Relaxed crystal structures

KCN (R3m), relaxed in r2SCAN:
{"group": "R3m", "cell": {"a": 4.29, "c": 13.079}, "sites": [["K", "3a", 0, 0, 0], ["N", "3a", 0, 0, 0.4401], ["C", "3a", 0, 0, 0.5294]]}

KCN (Cmc21), relaxed in r2SCAN:
{"group": "Cmc2_1", "cell": {"a": 4.519, "b": 10.158, "c": 4.283}, "sites": [["K", "4a", 0, 0.3476, 0], ["C", "4a", 0, 0.0601, 0.8904], ["N", "4a", 0, 0.0506, 0.1993]]}
